Relaxed surfaces of Pt3Ni (P-1)

Miller indices refer to the conventional cell with roughly a = 7.3 Å, b = 7.3 Å, c = 6.7 Å, alpha = 90.0°, beta = 90.0°, gamma = 98.2°. A slab's termination, or an adsorbate's site, needn't be the most stable one. Unless it was free, the lattice is the bulk crystal's, which may come from another functional.

A (001) slab (12 Ni and 36 Pt atoms), relaxed in r2SCAN:
48
Lattice="7.274 0 0 1.0359 7.2001 0 0 0 25.1607" pbc="T T F"
Pt 5.947 2.575 7.149
Pt 7.511 7.049 7.112
Pt 3.906 0.751 7.222
Pt 1.337 1.654 7.159
Pt 3.377 3.456 7.227
Pt 0.769 4.316 7.151
Pt 5.456 5.25 7.225
Pt 2.89 6.159 7.166
Ni 2.345 0.456 9.272
Pt 7.004 1.388 9.286
Ni 4.417 2.253 9.28
Ni 1.819 3.158 9.277
Ni 6.491 4.053 9.281
Ni 3.904 4.949 9.28
Pt 1.293 5.828 9.28
Ni 5.969 6.753 9.288
Pt 2.854 1.953 11.341
Pt 4.939 3.742 11.349
Pt 4.399 6.448 11.347
Pt 0.798 0.162 11.427
Pt 5.42 1.049 11.411
Pt 7.54 2.904 11.409
Pt 2.373 4.626 11.399
Pt 6.973 5.565 11.41
Pt 2.885 6.163 13.75
Pt 7.507 7.05 13.734
Pt 3.906 0.763 13.814
Pt 1.332 1.647 13.75
Pt 5.933 2.585 13.761
Pt 3.367 3.469 13.811
Pt 0.765 4.307 13.751
Pt 5.451 5.259 13.82
Ni 2.336 0.459 15.872
Pt 7.013 1.384 15.881
Ni 4.402 2.263 15.881
Ni 1.814 3.159 15.879
Ni 6.486 4.054 15.883
Ni 3.888 4.959 15.88
Pt 1.302 5.823 15.875
Ni 5.96 6.756 15.889
Pt 2.849 1.961 17.936
Pt 4.928 3.755 17.934
Pt 4.399 6.46 17.939
Pt 0.794 0.163 18.049
Pt 5.415 1.052 17.995
Pt 7.536 2.895 18.01
Pt 2.359 4.636 18.011
Pt 6.968 5.557 18.001

A (001) slab with H added as an adsorbate (1 H, 12 Ni and 36 Pt atoms, net moment 0.7 μB), relaxed in r2SCAN with the first 24 atoms held:
49
Lattice="7.274 0 0 1.0359 7.2001 0 0 0 25.1607" pbc="T T F"
Pt 1.337 1.654 5.909
Pt 5.947 2.575 5.899
Pt 0.769 4.316 5.901
Pt 2.89 6.159 5.916
Pt 7.511 7.049 5.862
Pt 3.906 0.751 5.972
Pt 3.377 3.456 5.977
Pt 5.456 5.25 5.975
Ni 2.345 0.456 8.022
Pt 7.004 1.388 8.036
Ni 4.417 2.253 8.03
Ni 1.819 3.158 8.027
Ni 6.491 4.053 8.031
Ni 3.904 4.949 8.03
Pt 1.293 5.828 8.03
Ni 5.969 6.753 8.038
Pt 2.854 1.953 10.091
Pt 4.939 3.742 10.099
Pt 2.373 4.626 10.149
Pt 4.399 6.448 10.097
Pt 0.798 0.162 10.177
Pt 5.42 1.049 10.161
Pt 7.54 2.904 10.159
Pt 6.973 5.565 10.16
Pt 1.333 1.656 12.509
Pt 5.935 2.588 12.516
Pt 0.766 4.314 12.499
Pt 2.886 6.164 12.503
Pt 7.507 7.053 12.495
Pt 3.91 0.765 12.558
Pt 3.37 3.469 12.569
Pt 5.453 5.257 12.576
Ni 2.321 0.457 14.616
Pt 7.039 1.356 14.647
Ni 4.404 2.251 14.638
Ni 1.815 3.168 14.639
Ni 6.495 4.048 14.646
Ni 3.884 4.962 14.632
Pt 1.31 5.854 14.638
Ni 5.951 6.755 14.644
Pt 5.402 1.048 16.744
Pt 2.843 1.957 16.683
Pt 4.914 3.752 16.676
Pt 6.953 5.546 16.748
Pt 4.391 6.459 16.685
Pt 7.523 2.89 16.761
Pt 2.343 4.626 16.761
Pt 0.77 0.158 16.914
H 0.999 0.151 18.453

A (001) slab with H added as an adsorbate (1 H, 12 Ni and 36 Pt atoms, net moment 0.7 μB), relaxed in r2SCAN with the first 24 atoms held:
49
Lattice="7.274 0 0 1.0359 7.2001 0 0 0 25.1607" pbc="T T F"
Pt 1.337 1.654 5.909
Pt 5.947 2.575 5.899
Pt 0.769 4.316 5.901
Pt 2.89 6.159 5.916
Pt 7.511 7.049 5.862
Pt 3.906 0.751 5.972
Pt 3.377 3.456 5.977
Pt 5.456 5.25 5.975
Ni 2.345 0.456 8.022
Pt 7.004 1.388 8.036
Ni 4.417 2.253 8.03
Ni 1.819 3.158 8.027
Ni 6.491 4.053 8.031
Ni 3.904 4.949 8.03
Pt 1.293 5.828 8.03
Ni 5.969 6.753 8.038
Pt 2.854 1.953 10.091
Pt 4.939 3.742 10.099
Pt 2.373 4.626 10.149
Pt 4.399 6.448 10.097
Pt 0.798 0.162 10.177
Pt 5.42 1.049 10.161
Pt 7.54 2.904 10.159
Pt 6.973 5.565 10.16
Pt 1.33 1.651 12.507
Pt 5.93 2.588 12.516
Pt 0.762 4.309 12.502
Pt 2.88 6.166 12.503
Pt 7.505 7.054 12.49
Pt 3.903 0.766 12.563
Pt 3.362 3.472 12.563
Pt 5.447 5.262 12.568
Ni 2.331 0.465 14.628
Pt 7.02 1.393 14.644
Ni 4.396 2.263 14.629
Ni 1.807 3.162 14.637
Ni 6.487 4.05 14.628
Ni 3.882 4.961 14.627
Pt 1.302 5.844 14.633
Ni 5.953 6.755 14.636
Pt 5.391 1.044 16.737
Pt 2.873 1.969 16.714
Pt 4.916 3.757 16.674
Pt 6.959 5.554 16.745
Pt 4.398 6.448 16.687
Pt 0.769 0.129 16.85
Pt 7.501 2.92 16.812
Pt 2.352 4.645 16.762
H 1.201 1.61 17.693

A (001) slab with H added as an adsorbate (1 H, 12 Ni and 36 Pt atoms, net moment 0.7 μB), relaxed in r2SCAN with the first 24 atoms held:
49
Lattice="7.274 0 0 1.0359 7.2001 0 0 0 25.1607" pbc="T T F"
Pt 1.337 1.654 5.909
Pt 5.947 2.575 5.899
Pt 0.769 4.316 5.901
Pt 2.89 6.159 5.916
Pt 7.511 7.049 5.862
Pt 3.906 0.751 5.972
Pt 3.377 3.456 5.977
Pt 5.456 5.25 5.975
Ni 2.345 0.456 8.022
Pt 7.004 1.388 8.036
Ni 4.417 2.253 8.03
Ni 1.819 3.158 8.027
Ni 6.491 4.053 8.031
Ni 3.904 4.949 8.03
Pt 1.293 5.828 8.03
Ni 5.969 6.753 8.038
Pt 2.854 1.953 10.091
Pt 4.939 3.742 10.099
Pt 2.373 4.626 10.149
Pt 4.399 6.448 10.097
Pt 0.798 0.162 10.177
Pt 5.42 1.049 10.161
Pt 7.54 2.904 10.159
Pt 6.973 5.565 10.16
Pt 1.33 1.647 12.499
Pt 5.932 2.587 12.512
Pt 0.763 4.311 12.505
Pt 2.883 6.165 12.506
Pt 7.506 7.052 12.491
Pt 3.906 0.765 12.561
Pt 3.365 3.472 12.562
Pt 5.451 5.261 12.57
Ni 2.331 0.459 14.616
Pt 7.021 1.377 14.636
Ni 4.399 2.265 14.626
Ni 1.806 3.169 14.626
Ni 6.49 4.054 14.63
Ni 3.876 4.966 14.628
Pt 1.299 5.817 14.642
Ni 5.967 6.757 14.639
Pt 5.397 1.074 16.738
Pt 2.84 1.964 16.675
Pt 4.922 3.765 16.672
Pt 4.411 6.468 16.682
Pt 0.797 0.195 16.846
Pt 7.523 2.881 16.764
Pt 2.369 4.616 16.817
Pt 6.934 5.55 16.802
H 1.316 5.871 17.667

A (001) slab with S added as an adsorbate (12 Ni, 36 Pt and 1 S atoms, net moment 1.9 μB), relaxed in r2SCAN with the first 24 atoms held:
49
Lattice="7.274 0 0 1.0359 7.2001 0 0 0 25.1607" pbc="T T F"
Pt 1.337 1.654 5.909
Pt 5.947 2.575 5.899
Pt 0.769 4.316 5.901
Pt 2.89 6.159 5.916
Pt 7.511 7.049 5.862
Pt 3.906 0.751 5.972
Pt 3.377 3.456 5.977
Pt 5.456 5.25 5.975
Ni 2.345 0.456 8.022
Pt 7.004 1.388 8.036
Ni 4.417 2.253 8.03
Ni 1.819 3.158 8.027
Ni 6.491 4.053 8.031
Ni 3.904 4.949 8.03
Pt 1.293 5.828 8.03
Ni 5.969 6.753 8.038
Pt 2.854 1.953 10.091
Pt 4.939 3.742 10.099
Pt 2.373 4.626 10.149
Pt 4.399 6.448 10.097
Pt 0.798 0.162 10.177
Pt 5.42 1.049 10.161
Pt 7.54 2.904 10.159
Pt 6.973 5.565 10.16
Pt 1.33 1.654 12.5
Pt 5.938 2.587 12.519
Pt 0.762 4.319 12.51
Pt 2.88 6.171 12.514
Pt 7.51 7.058 12.494
Pt 3.905 0.773 12.557
Pt 3.367 3.48 12.557
Pt 5.451 5.271 12.562
Ni 2.345 0.475 14.617
Ni 4.406 2.274 14.616
Ni 1.818 3.191 14.63
Ni 6.488 4.085 14.633
Ni 3.849 4.973 14.626
Pt 1.293 5.832 14.647
Ni 5.996 6.748 14.636
Pt 7.047 1.448 14.662
Pt 5.409 1.077 16.73
Pt 2.873 1.964 16.677
Pt 4.898 3.773 16.661
Pt 4.414 6.483 16.663
Pt 0.815 0.212 16.805
Pt 7.508 2.85 16.861
Pt 2.401 4.694 16.877
Pt 6.955 5.619 16.856
S 0.768 4.392 18.464

A (001) slab with S added as an adsorbate (12 Ni, 36 Pt and 1 S atoms, net moment 2 μB), relaxed in r2SCAN with the first 24 atoms held:
49
Lattice="7.274 0 0 1.0359 7.2001 0 0 0 25.1607" pbc="T T F"
Pt 1.337 1.654 5.909
Pt 5.947 2.575 5.899
Pt 0.769 4.316 5.901
Pt 2.89 6.159 5.916
Pt 7.511 7.049 5.862
Pt 3.906 0.751 5.972
Pt 3.377 3.456 5.977
Pt 5.456 5.25 5.975
Ni 2.345 0.456 8.022
Pt 7.004 1.388 8.036
Ni 4.417 2.253 8.03
Ni 1.819 3.158 8.027
Ni 6.491 4.053 8.031
Ni 3.904 4.949 8.03
Pt 1.293 5.828 8.03
Ni 5.969 6.753 8.038
Pt 2.854 1.953 10.091
Pt 4.939 3.742 10.099
Pt 2.373 4.626 10.149
Pt 4.399 6.448 10.097
Pt 0.798 0.162 10.177
Pt 5.42 1.049 10.161
Pt 7.54 2.904 10.159
Pt 6.973 5.565 10.16
Pt 1.331 1.649 12.507
Pt 5.939 2.582 12.518
Pt 0.771 4.316 12.518
Pt 2.889 6.166 12.501
Pt 7.519 7.05 12.494
Pt 3.912 0.758 12.557
Pt 3.374 3.469 12.556
Pt 5.461 5.26 12.562
Ni 2.36 0.508 14.629
Ni 4.348 2.23 14.635
Ni 1.828 3.143 14.62
Ni 6.487 4.029 14.635
Ni 3.87 4.961 14.62
Pt 1.357 5.818 14.645
Ni 5.963 6.751 14.629
Pt 7.013 1.43 14.657
Pt 5.385 1.043 16.73
Pt 4.92 3.763 16.665
Pt 6.934 5.567 16.725
Pt 4.38 6.449 16.673
Pt 0.751 0.146 16.802
Pt 2.858 1.924 16.802
Pt 7.466 2.845 16.895
Pt 2.321 4.693 16.866
S 1.829 3.151 18.482
